Relaxed structures from a DFT study of Zr on Cl's site in free-standing monolayer ZrNCl (β)

They can include metastable forms and reference structures, such as a clean host or a free molecule. Learned potentials proposed many of the starting structures, and made any amorphous part.

A slab (Cl53N54Zr55, charge -2, net moment 1 μB), relaxed in r2SCAN+rVV10:
162
Lattice="16.2167 9.3627 0 -16.2167 9.3627 0 0 0 22" pbc="T T F"
Cl 5.426 5.216 7.444
Cl -0.019 2.073 7.509
Cl 3.599 2.08 7.458
Cl -9.034 5.217 7.514
Cl -5.409 5.182 7.523
Cl -1.82 5.185 7.516
Cl 1.796 5.201 7.459
Cl -10.821 8.313 7.483
Cl -7.199 8.307 7.485
Cl -3.597 8.293 7.508
Cl -0.015 8.321 7.484
Cl 3.61 8.349 7.453
Cl 10.845 8.344 7.536
Cl 7.233 8.352 7.475
Cl -8.985 11.438 7.453
Cl -5.375 11.436 7.489
Cl -1.803 11.416 7.513
Cl 1.791 11.461 7.484
Cl 5.414 11.476 7.489
Cl 9.035 11.47 7.528
Cl -7.172 14.574 7.475
Cl -3.571 14.575 7.527
Cl -0.02 14.573 7.52
Cl 3.581 14.587 7.507
Cl 1.778 17.68 7.513
Cl 14.402 8.34 7.555
Cl 12.621 11.428 7.557
Zr 1.815 1.057 9.306
Zr 0.018 4.166 9.309
Zr 3.63 4.179 9.276
Zr 7.232 4.174 9.284
Zr -9.033 7.288 9.33
Zr -5.433 7.285 9.321
Zr -1.809 7.255 9.343
Zr 1.831 7.304 9.274
Zr 5.428 7.3 9.285
Zr 9.022 7.291 9.322
Zr -10.78 10.42 9.273
Zr -7.193 10.405 9.303
Zr -3.591 10.382 9.341
Zr -0.009 10.383 9.329
Zr 3.612 10.417 9.302
Zr 7.21 10.423 9.326
Zr -5.39 13.518 9.326
Zr 1.79 13.501 9.32
Zr 5.393 13.548 9.34
Zr 3.575 16.655 9.342
Zr -3.606 4.149 9.376
Zr -7.213 4.17 9.355
Zr 10.81 10.41 9.382
Zr 14.399 10.395 9.41
Zr -1.799 13.518 9.353
Zr -3.6 16.642 9.381
Zr -0.013 16.65 9.371
N 1.815 3.132 9.733
N 5.429 3.137 9.705
N 7.217 6.249 9.725
N 0.022 6.256 9.733
N 3.628 6.257 9.705
N -12.59 9.377 9.73
N -8.995 9.364 9.734
N 1.808 9.378 9.734
N 5.41 9.379 9.737
N -7.194 12.481 9.737
N -0.007 0.017 9.76
N -5.391 3.135 9.823
N -1.792 3.108 9.767
N -7.235 6.246 9.769
N -3.629 6.229 9.781
N -10.859 6.275 9.79
N -1.799 9.308 9.791
N -5.4 9.365 9.755
N 9.004 9.372 9.774
N 12.616 9.365 9.839
N -3.593 12.465 9.776
N -0.012 12.461 9.768
N 3.607 12.49 9.754
N 7.196 12.505 9.776
N -5.402 15.597 9.774
N -1.784 15.612 9.821
N 1.777 15.591 9.778
N 3.639 4.184 11.437
N 1.853 7.312 11.44
N -10.762 10.435 11.44
N -7.215 4.176 11.52
N 0.046 4.212 11.504
N 7.22 4.173 11.452
N -9.045 7.296 11.498
N -5.452 7.295 11.486
N 5.421 7.291 11.452
N 9.003 7.28 11.479
N -14.346 10.423 11.498
N -7.199 10.41 11.473
N -3.594 10.379 11.508
N -0.007 10.369 11.497
N 3.613 10.411 11.472
N 7.189 10.42 11.49
N 10.773 10.417 11.544
N -5.402 13.502 11.49
N -1.795 13.513 11.519
N 1.789 13.48 11.485
N 5.389 13.548 11.507
N -3.612 16.607 11.543
N -3.571 4.177 11.622
N -1.793 7.194 11.562
N -12.688 7.338 11.56
N 0.028 16.666 11.618
N 14.365 10.372 11.803
Zr 0.087 0.049 11.881
Zr 1.844 3.147 11.875
Zr 5.43 3.147 11.879
Zr -1.719 3.169 11.888
Zr 7.211 6.245 11.897
Zr -10.846 6.266 11.948
Zr -7.245 6.257 11.935
Zr -3.674 6.266 11.9
Zr 0.091 6.282 11.86
Zr 3.637 6.253 11.88
Zr -1.8 9.324 11.948
Zr -12.535 9.424 11.859
Zr -8.993 9.378 11.906
Zr -5.414 9.369 11.924
Zr 1.822 9.373 11.906
Zr 5.405 9.365 11.907
Zr 8.976 9.361 11.935
Zr -0.008 12.447 11.934
Zr -7.208 12.484 11.907
Zr -3.603 12.464 11.938
Zr 3.604 12.476 11.923
Zr 7.189 12.497 11.938
Zr 1.785 15.534 11.898
Zr -5.426 15.579 11.935
Zr -5.429 3.137 11.972
Zr 12.531 9.317 11.997
Zr -1.8 15.578 11.97
Cl 3.619 2.107 13.729
Cl 1.832 5.208 13.729
Cl 5.412 5.208 13.726
Cl 3.612 8.319 13.735
Cl 7.18 8.319 13.749
Cl -9.011 11.455 13.735
Cl -7.226 14.545 13.749
Cl -9.04 5.23 13.775
Cl -5.402 5.219 13.8
Cl -7.224 8.336 13.762
Cl -3.599 8.271 13.78
Cl 0.022 8.266 13.764
Cl 10.697 8.259 13.779
Cl -10.852 8.372 13.763
Cl -5.411 11.424 13.76
Cl -1.794 11.406 13.775
Cl 1.804 11.425 13.761
Cl 5.385 11.451 13.76
Cl 8.952 11.461 13.782
Cl -3.619 14.507 13.781
Cl 0.015 14.562 13.798
Cl 3.559 14.597 13.779
Zr -1.361 1.281 14.11
Cl 14.058 8.17 14.089
Cl 12.313 11.215 14.085
Cl -15.367 9.474 14.537
Cl -1.252 3.77 14.556

A slab (Cl53N54Zr55, charge +2, net moment 3 μB), relaxed in HSE06:
162
Lattice="16.2183 9.3637 0 -16.2183 9.3637 0 0 0 22" pbc="T T F"
Cl -3.582 2.082 7.576
Cl 0.008 2.077 7.569
Cl -5.433 5.213 7.553
Cl -1.798 5.2 7.556
Cl 1.814 5.179 7.607
Cl 5.402 5.181 7.594
Cl 9.026 5.214 7.582
Cl -14.399 8.34 7.605
Cl -7.256 8.349 7.579
Cl -3.618 8.343 7.552
Cl 0.015 8.309 7.58
Cl 3.601 8.293 7.594
Cl 7.22 8.324 7.573
Cl 10.852 8.339 7.584
Cl -10.885 8.364 7.643
Cl -12.618 11.437 7.6
Cl 1.807 11.403 7.602
Cl 5.391 11.441 7.585
Cl -9.053 11.459 7.613
Cl -5.416 11.468 7.575
Cl -1.788 11.454 7.577
Cl 9.005 11.451 7.567
Cl -3.572 14.591 7.588
Cl 0.025 14.573 7.602
Cl 3.588 14.575 7.612
Cl 7.163 14.59 7.586
Cl -1.742 17.71 7.615
Zr 1.802 1.044 9.33
Zr -7.229 4.174 9.346
Zr -3.635 4.182 9.327
Zr -5.438 7.303 9.338
Zr -1.838 7.305 9.323
Zr -3.614 10.423 9.345
Zr -1.786 1.056 9.38
Zr -0.019 4.17 9.352
Zr 3.613 4.156 9.395
Zr 7.221 4.174 9.374
Zr -12.633 7.294 9.432
Zr -9.037 7.295 9.381
Zr 1.805 7.251 9.388
Zr 5.444 7.292 9.35
Zr 9.04 7.296 9.359
Zr -10.836 10.417 9.43
Zr -7.221 10.421 9.366
Zr 0.004 10.381 9.373
Zr 3.605 10.377 9.38
Zr 7.215 10.416 9.353
Zr 10.822 10.416 9.356
Zr -5.393 13.543 9.362
Zr -1.788 13.521 9.368
Zr 1.807 13.498 9.378
Zr 5.389 13.524 9.375
Zr 0.025 16.637 9.401
Zr -3.574 16.659 9.38
N -5.42 3.132 9.796
N -1.807 3.143 9.807
N 1.79 3.078 9.827
N -0.033 6.249 9.806
N 3.639 6.232 9.834
N 7.238 6.248 9.816
N -7.233 6.255 9.806
N -3.633 6.256 9.781
N 10.845 6.263 9.824
N -9.037 9.382 9.845
N -5.419 9.381 9.802
N -1.811 9.376 9.801
N 5.417 9.366 9.816
N 9.026 9.377 9.811
N 12.65 9.388 9.833
N -7.203 12.503 9.823
N -3.597 12.499 9.813
N 0.006 12.46 9.829
N 3.602 12.456 9.835
N 7.196 12.493 9.812
N -1.772 15.611 9.839
N 5.388 3.14 9.87
N 1.804 9.292 9.857
N -16.154 9.397 9.867
N -12.69 9.412 9.936
N 1.81 15.587 9.857
N 5.373 15.617 9.852
N -7.217 4.171 11.501
N -3.631 4.184 11.483
N -0.027 4.198 11.545
N 7.217 4.175 11.531
N -9.022 7.288 11.527
N -5.429 7.299 11.493
N -1.854 7.305 11.481
N 5.456 7.3 11.506
N 9.038 7.299 11.514
N 12.648 7.305 11.537
N -7.211 10.418 11.516
N -3.612 10.415 11.501
N 0.008 10.37 11.526
N 3.597 10.368 11.534
N 7.22 10.412 11.509
N 10.827 10.421 11.513
N -5.393 13.542 11.516
N -1.79 13.518 11.522
N 1.803 13.495 11.534
N 5.397 13.518 11.527
N -1.784 1.085 11.555
N 3.584 4.182 11.622
N 1.799 7.167 11.598
N -10.818 10.423 11.579
N 0.024 16.629 11.565
N 3.581 16.653 11.593
Zr -5.427 3.139 11.95
Zr -1.861 3.169 11.932
Zr 1.764 3.212 11.941
Zr -3.65 6.265 11.939
Zr -0.098 6.283 11.922
Zr 3.691 6.279 11.942
N 1.787 1.072 12.016
Zr 5.451 3.151 12.008
Zr -7.221 6.25 11.958
Zr 7.254 6.262 11.971
Zr 10.836 6.257 11.973
Zr 1.801 9.325 11.997
Zr 16.151 9.326 11.992
Zr -8.995 9.368 11.988
Zr -5.412 9.376 11.955
Zr -1.826 9.378 11.956
Zr 5.431 9.376 11.969
Zr 9.023 9.379 11.962
Zr 12.609 9.384 11.979
Zr -7.185 12.497 11.972
Zr -3.602 12.489 11.965
Zr 0 12.455 11.977
Zr 3.608 12.454 11.983
Zr 7.208 12.489 11.964
Zr 1.803 15.547 11.997
Zr -1.793 15.584 11.986
Zr 5.407 15.59 11.996
Zr -12.571 9.341 12.081
Cl -5.411 5.213 13.74
Cl -1.825 5.209 13.74
Cl -3.617 8.325 13.741
Cl 9.021 11.457 13.749
Cl -3.571 2.12 13.764
Cl 5.41 5.224 13.781
Cl 9.03 5.221 13.76
Cl -10.764 8.272 13.801
Cl -7.201 8.33 13.755
Cl -0.022 8.27 13.761
Cl 3.612 8.272 13.771
Cl 7.228 8.333 13.757
Cl 10.83 8.348 13.761
Cl 14.445 8.379 13.815
Cl -1.805 11.429 13.756
Cl 1.799 11.403 13.77
Cl 5.413 11.428 13.762
Cl -8.965 11.468 13.775
Cl -5.397 11.453 13.753
Cl 0.002 14.539 13.781
Cl 3.601 14.528 13.783
Cl -3.588 14.574 13.765
Cl 7.214 14.557 13.76
Cl -12.27 11.24 14.115
Cl 1.856 17.564 14.113
Zr 1.459 1.409 14.24
Cl 1.42 3.991 14.448

A slab (Cl53N54Zr55, net moment 1 μB), relaxed in HSE06:
162
Lattice="16.2183 9.3637 0 -16.2183 9.3637 0 0 0 22" pbc="T T F"
Cl -0.017 2.073 7.546
Cl 3.598 2.08 7.507
Cl 1.799 5.197 7.506
Cl 5.429 5.215 7.492
Cl -10.816 8.313 7.524
Cl -7.194 8.307 7.527
Cl -0.011 8.326 7.524
Cl 3.616 8.352 7.497
Cl 7.241 8.355 7.521
Cl -8.98 11.441 7.496
Cl -5.368 11.439 7.534
Cl 1.795 11.466 7.526
Cl 5.42 11.481 7.534
Cl -7.165 14.579 7.522
Cl -9.034 5.219 7.557
Cl -5.402 5.179 7.569
Cl -1.817 5.18 7.567
Cl -3.592 8.291 7.55
Cl 10.858 8.35 7.585
Cl 14.409 8.342 7.599
Cl -1.799 11.417 7.558
Cl 12.628 11.429 7.599
Cl 9.044 11.473 7.575
Cl -3.563 14.581 7.574
Cl -0.018 14.582 7.569
Cl 3.582 14.593 7.551
Cl 1.775 17.686 7.566
Zr 1.819 1.054 9.329
Zr 0.022 4.171 9.329
Zr 3.63 4.178 9.299
Zr -9.03 7.29 9.345
Zr -5.429 7.285 9.336
Zr 1.838 7.308 9.288
Zr 5.433 7.3 9.302
Zr 9.027 7.294 9.341
Zr -10.771 10.423 9.288
Zr -7.187 10.408 9.318
Zr -0.003 10.384 9.345
Zr 3.617 10.422 9.318
Zr 7.215 10.424 9.344
Zr -8.982 13.539 9.302
Zr -5.384 13.522 9.344
Zr 1.792 13.504 9.336
Zr -3.597 4.146 9.401
Zr -7.21 4.172 9.372
Zr -1.805 7.256 9.36
Zr -3.587 10.383 9.357
Zr 10.818 10.413 9.405
Zr 14.399 10.397 9.408
Zr -1.795 13.521 9.372
Zr 5.398 13.551 9.357
Zr -3.594 16.646 9.405
Zr -0.009 16.662 9.4
Zr 3.578 16.659 9.36
N 5.43 3.139 9.728
N 7.223 6.25 9.748
N 3.632 6.257 9.728
N -0.018 0.04 9.795
N -5.385 3.14 9.85
N -1.774 3.094 9.796
N 1.807 3.122 9.763
N -7.23 6.248 9.793
N -3.628 6.226 9.804
N -10.863 6.28 9.816
N 0.029 6.269 9.753
N -1.793 9.305 9.815
N -12.575 9.379 9.754
N -8.988 9.363 9.756
N -5.395 9.365 9.778
N 1.814 9.382 9.756
N 5.413 9.382 9.76
N 9.014 9.377 9.8
N -7.188 12.485 9.761
N -3.587 12.465 9.801
N -0.01 12.464 9.793
N 3.612 12.497 9.778
N 7.201 12.507 9.801
N -5.396 15.604 9.8
N -1.773 15.619 9.85
N 1.777 15.591 9.804
N 12.627 9.367 9.876
N 3.634 4.177 11.44
N 1.864 7.319 11.441
N -10.754 10.439 11.441
N -7.208 4.175 11.523
N 0.045 4.238 11.505
N 7.225 4.174 11.454
N -9.041 7.299 11.499
N -5.449 7.295 11.487
N 5.422 7.292 11.454
N 9.007 7.28 11.482
N -14.326 10.409 11.504
N -7.192 10.41 11.474
N -3.588 10.38 11.509
N -0.004 10.371 11.498
N 3.618 10.413 11.473
N 7.195 10.424 11.493
N -5.398 13.505 11.493
N -1.789 13.516 11.523
N 1.793 13.487 11.487
N 5.39 13.552 11.509
N -3.555 4.177 11.623
N -1.793 7.188 11.566
N -12.691 7.335 11.566
N 10.775 10.422 11.551
N -3.605 16.609 11.553
N 0.032 16.683 11.623
Zr 0.084 0.068 11.904
Zr 1.83 3.139 11.888
Zr -1.704 3.157 11.906
Zr 5.432 3.152 11.887
Zr 3.642 6.25 11.887
Zr 7.214 6.247 11.904
Zr -7.242 6.258 11.943
Zr -3.672 6.266 11.906
Zr 0.102 6.292 11.864
Zr -12.522 9.427 11.865
Zr -8.986 9.382 11.914
Zr -5.409 9.371 11.932
Zr 1.829 9.377 11.914
Zr 5.41 9.366 11.915
Zr 8.978 9.362 11.946
N 14.35 10.365 11.852
Zr -0.002 12.448 11.943
Zr -7.205 12.486 11.915
Zr -3.599 12.466 11.947
Zr 3.608 12.478 11.932
Zr 7.193 12.5 11.947
Zr 1.787 15.538 11.907
Zr -5.422 15.58 11.947
Zr -5.423 3.142 11.983
Zr -10.841 6.268 11.959
Zr -1.795 9.326 11.959
Zr 12.525 9.314 12.022
Zr -1.794 15.579 11.984
Cl 3.627 2.103 13.714
Cl 1.833 5.212 13.714
Cl 5.416 5.208 13.708
Cl -7.219 8.338 13.742
Cl 0.028 8.274 13.743
Cl 3.618 8.322 13.716
Cl 7.183 8.321 13.731
Cl -10.841 8.373 13.744
Cl -5.406 11.426 13.741
Cl 1.809 11.429 13.743
Cl -9.005 11.458 13.717
Cl 5.39 11.455 13.74
Cl -7.223 14.546 13.73
Cl -9.036 5.232 13.756
Cl -5.397 5.222 13.78
Cl -3.598 8.272 13.759
Cl 10.691 8.255 13.767
Cl -1.789 11.408 13.755
Cl 8.957 11.467 13.765
Cl -3.611 14.508 13.766
Cl 0.021 14.565 13.78
Cl 3.563 14.597 13.758
Zr -1.371 1.285 14.139
Cl 14.035 8.185 14.107
Cl 12.307 11.187 14.102
Cl -1.302 3.781 14.508
Cl -15.394 9.452 14.505

A slab (Cl53N54Zr55, net moment 1 μB), relaxed in HSE06:
162
Lattice="16.2183 9.3637 0 -16.2183 9.3637 0 0 0 22" pbc="T T F"
Cl 3.613 2.088 7.744
Cl -5.406 5.189 7.747
Cl 1.813 5.206 7.744
Cl -10.803 8.321 7.733
Cl -7.206 8.325 7.737
Cl -3.606 8.323 7.738
Cl 0.002 8.332 7.733
Cl 3.617 8.324 7.744
Cl -1.808 11.447 7.74
Cl 1.805 11.446 7.737
Cl 5.413 11.439 7.745
Cl -9.003 11.456 7.744
Cl -5.408 11.453 7.745
Cl -0.011 14.573 7.748
Cl 3.602 14.565 7.738
Cl 7.207 14.56 7.74
Cl -0.008 2.077 7.763
Cl -1.806 5.19 7.755
Cl 5.419 5.21 7.756
Cl 9.024 5.219 7.764
Cl 7.23 8.327 7.764
Cl 10.838 8.338 7.794
Cl 14.393 8.346 7.807
Cl 9.018 11.435 7.764
Cl 12.623 11.414 7.807
Cl -3.609 14.577 7.764
Cl 1.79 17.689 7.755
Zr 1.818 1.048 9.539
Zr 0.015 4.172 9.539
Zr -12.613 7.283 9.541
Zr -9.013 7.287 9.537
Zr -5.409 7.284 9.537
Zr -1.802 7.284 9.541
Zr 1.811 7.289 9.539
Zr -10.803 10.409 9.538
Zr -7.206 10.41 9.541
Zr -3.606 10.402 9.541
Zr 0.002 10.4 9.537
Zr 3.61 10.404 9.541
Zr -1.805 13.515 9.543
Zr 1.801 13.522 9.537
Zr 5.403 13.525 9.541
Zr 8.999 13.528 9.543
Zr -3.609 4.157 9.559
Zr 3.605 4.163 9.558
Zr 7.211 4.168 9.557
Zr 5.413 7.282 9.557
Zr 9.02 7.289 9.578
Zr 12.622 7.287 9.595
Zr 7.213 10.403 9.558
Zr 10.819 10.409 9.595
Zr -5.405 13.53 9.558
Zr -0.007 16.645 9.56
Zr -1.799 1.042 9.669
N -0.005 0.03 9.995
N -1.778 3.102 9.997
N 1.797 3.119 9.995
N 5.41 3.125 9.995
N -10.813 6.242 9.987
N -7.213 6.247 9.984
N -3.608 6.245 9.986
N 3.61 6.244 9.996
N 7.218 6.248 10.01
N 10.821 6.246 10.026
N 0.007 6.267 9.98
N -12.589 9.357 9.98
N -9.003 9.366 9.985
N -5.407 9.365 9.986
N -1.803 9.363 9.987
N 1.808 9.368 9.985
N 5.411 9.362 9.999
N 9.018 9.37 10.026
N -7.207 12.49 9.999
N -3.608 12.48 9.995
N 0.001 12.479 9.984
N 3.605 12.483 9.986
N 7.202 12.484 9.995
N 10.799 12.49 10.005
N -1.804 15.592 10.006
N 1.802 15.602 9.986
N 12.616 9.364 10.085
N -7.228 4.176 11.696
N -3.645 4.188 11.707
N 0.033 4.217 11.688
N 3.604 4.162 11.705
N 7.208 4.164 11.708
N -9.016 7.288 11.69
N -5.416 7.289 11.689
N -1.806 7.281 11.699
N 1.815 7.293 11.696
N 5.408 7.282 11.708
N 9.015 7.286 11.728
N -14.35 10.407 11.687
N -10.797 10.411 11.696
N -7.206 10.407 11.695
N -3.605 10.396 11.695
N 0.002 10.396 11.69
N 3.607 10.405 11.695
N 7.202 10.409 11.711
N -5.405 13.518 11.711
N -1.8 13.501 11.697
N 1.803 13.514 11.689
N 5.399 13.529 11.695
N 0.002 16.598 11.708
N 3.6 16.644 11.699
N 10.801 10.425 11.756
N -3.591 16.628 11.757
N 14.41 10.399 12.037
Zr 5.399 3.128 12.147
Zr -5.433 3.157 12.143
Zr -1.761 3.229 12.133
Zr -10.816 6.245 12.138
Zr 3.606 6.233 12.148
Zr -7.22 6.254 12.136
Zr -3.62 6.255 12.137
Zr 0.018 6.27 12.133
Zr -16.102 9.346 12.132
Zr -12.581 9.366 12.133
Zr -9.005 9.368 12.139
Zr -5.409 9.365 12.139
Zr -1.802 9.36 12.138
Zr 1.808 9.366 12.139
Zr 5.403 9.363 12.15
Zr -7.211 12.483 12.15
Zr -3.605 12.471 12.147
Zr 0.004 12.469 12.137
Zr 3.604 12.482 12.139
Zr 7.195 12.491 12.147
Zr -1.784 15.565 12.143
Zr 1.804 15.586 12.137
Zr 1.773 3.105 12.156
Zr 7.208 6.243 12.158
Zr 12.575 9.342 12.195
Zr 8.998 9.371 12.173
Zr -5.405 15.592 12.173
Cl -9.023 5.213 13.945
Cl -10.807 8.322 13.947
Cl -7.212 8.326 13.943
Cl -3.608 8.32 13.946
Cl 0.002 8.329 13.947
Cl -5.406 11.432 13.949
Cl -1.799 11.429 13.945
Cl 1.802 11.44 13.943
Cl 5.396 11.452 13.949
Cl 3.599 14.564 13.946
Cl 3.595 2.076 13.965
Cl -5.431 5.227 13.956
Cl -1.785 5.187 13.98
Cl 1.794 5.196 13.965
Cl 5.406 5.202 13.958
Cl -14.421 8.347 13.981
Cl 3.602 8.327 13.95
Cl 7.199 8.328 13.965
Cl 10.801 8.318 13.998
Cl -9.008 11.441 13.95
Cl 8.984 11.47 13.967
Cl -3.596 14.53 13.967
Cl 0.01 14.532 13.956
Cl -7.208 14.556 13.965
Cl -3.749 2.17 14.222
Cl -1.802 17.513 14.227
Zr -1.359 1.292 14.267

A slab (Cl53N54Zr55, charge +2, net moment 1 μB), relaxed in r2SCAN+rVV10:
162
Lattice="16.2167 9.3627 0 -16.2167 9.3627 0 0 0 22" pbc="T T F"
Cl -0.013 2.073 7.523
Cl 3.59 2.078 7.51
Cl 1.793 5.191 7.51
Cl 5.429 5.215 7.491
Cl -10.83 8.314 7.53
Cl -7.202 8.305 7.531
Cl -0.017 8.31 7.53
Cl 3.615 8.348 7.5
Cl 7.248 8.357 7.525
Cl -8.982 11.441 7.5
Cl -5.368 11.435 7.536
Cl 1.789 11.457 7.531
Cl 5.417 11.48 7.536
Cl -7.157 14.582 7.525
Cl -9.039 5.221 7.56
Cl -5.401 5.176 7.568
Cl -1.819 5.166 7.571
Cl -3.593 8.282 7.555
Cl 14.411 8.329 7.571
Cl 10.873 8.358 7.587
Cl -1.8 11.409 7.56
Cl 12.617 11.437 7.571
Cl 9.046 11.473 7.577
Cl -3.56 14.582 7.576
Cl -0.02 14.581 7.568
Cl 3.574 14.594 7.555
Cl 1.763 17.688 7.571
Zr 1.813 1.055 9.316
Zr 0.018 4.164 9.316
Zr 3.634 4.178 9.277
Zr 7.237 4.177 9.285
Zr -1.805 7.246 9.349
Zr -9.038 7.291 9.332
Zr -5.435 7.281 9.321
Zr 1.836 7.303 9.276
Zr 5.434 7.3 9.285
Zr 9.031 7.295 9.324
Zr -10.776 10.422 9.277
Zr -7.189 10.407 9.304
Zr -3.59 10.377 9.342
Zr -0.006 10.374 9.332
Zr 3.616 10.418 9.304
Zr 7.214 10.426 9.328
Zr 14.399 10.394 9.31
Zr -5.383 13.518 9.328
Zr 1.786 13.499 9.321
Zr 5.39 13.549 9.342
Zr 3.571 16.66 9.349
Zr -3.601 4.145 9.379
Zr -7.214 4.174 9.355
Zr 10.821 10.416 9.388
Zr -1.795 13.512 9.355
Zr -3.588 16.647 9.388
Zr -0.013 16.655 9.379
N 5.428 3.138 9.734
N 3.63 6.252 9.734
N -0.038 0.053 9.809
N -1.775 3.062 9.809
N 1.802 3.121 9.771
N -7.24 6.247 9.8
N -3.633 6.218 9.813
N -10.874 6.281 9.825
N 0.03 6.251 9.768
N 7.228 6.254 9.753
N -1.799 9.289 9.825
N -12.59 9.384 9.768
N -8.992 9.365 9.764
N -5.396 9.357 9.784
N 1.812 9.376 9.764
N 5.416 9.379 9.765
N 9.022 9.382 9.804
N -7.188 12.485 9.765
N -3.584 12.462 9.806
N -0.012 12.453 9.8
N 3.603 12.495 9.784
N 7.198 12.512 9.806
N -5.382 15.606 9.804
N 1.767 15.591 9.813
N -5.382 3.142 9.854
N 12.655 9.387 9.887
N -1.772 15.614 9.854
N 3.628 4.176 11.442
N 1.859 7.304 11.449
N -10.763 10.442 11.449
N -7.212 4.171 11.527
N 0.035 4.212 11.517
N 7.228 4.173 11.456
N -9.044 7.293 11.504
N -5.449 7.293 11.493
N 5.426 7.294 11.456
N 9.011 7.283 11.484
N -14.354 10.408 11.517
N -7.199 10.408 11.478
N -3.586 10.371 11.513
N -0.008 10.367 11.504
N 3.612 10.408 11.478
N 7.203 10.421 11.495
N -5.392 13.511 11.495
N -1.796 13.515 11.527
N 1.789 13.48 11.493
N 5.386 13.555 11.513
N -3.555 4.163 11.629
N -1.8 7.17 11.579
N -12.71 7.34 11.579
N 10.794 10.424 11.554
N -3.594 16.62 11.554
N 0.026 16.686 11.629
Zr 0.066 0.046 11.933
Zr 1.847 3.147 11.914
Zr -1.729 3.155 11.933
Zr 5.437 3.154 11.911
Zr 7.217 6.247 11.925
Zr -3.68 6.263 11.935
Zr 0.099 6.28 11.896
Zr 3.648 6.253 11.911
Zr -12.531 9.43 11.896
Zr -8.992 9.381 11.939
Zr 1.826 9.369 11.939
Zr 5.41 9.367 11.936
N 14.373 10.379 11.919
Zr -7.201 12.486 11.936
Zr 1.782 15.528 11.935
Zr -5.434 3.144 12.01
Zr -10.847 6.269 11.985
Zr -7.247 6.258 11.968
Zr -1.796 9.318 11.985
Zr 12.527 9.313 12.044
Zr -5.414 9.371 11.956
Zr 8.982 9.362 11.968
Zr -0.006 12.441 11.968
Zr -3.602 12.458 11.969
Zr 3.607 12.472 11.956
Zr 7.186 12.498 11.969
Zr -5.42 15.581 11.968
Zr -1.796 15.569 12.01
Cl 3.621 2.108 13.721
Cl 1.835 5.203 13.721
Cl 5.416 5.208 13.714
Cl -7.222 8.336 13.749
Cl 3.619 8.316 13.723
Cl 7.189 8.32 13.736
Cl -5.408 11.429 13.747
Cl 1.806 11.424 13.749
Cl 5.392 11.449 13.747
Cl -9.007 11.46 13.723
Cl -7.219 14.549 13.736
Cl -9.038 5.228 13.762
Cl -5.401 5.216 13.788
Cl -3.606 8.274 13.764
Cl 0.029 8.268 13.752
Cl 10.706 8.262 13.776
Cl -10.844 8.375 13.752
Cl -1.794 11.406 13.762
Cl 8.965 11.461 13.771
Cl -3.611 14.517 13.771
Cl 0.015 14.561 13.788
Cl 3.56 14.586 13.764
Cl 14.058 8.205 14.103
Cl 12.333 11.193 14.103
Zr -1.318 1.32 14.233
Cl -1.298 3.822 14.508
Cl -15.357 9.448 14.508
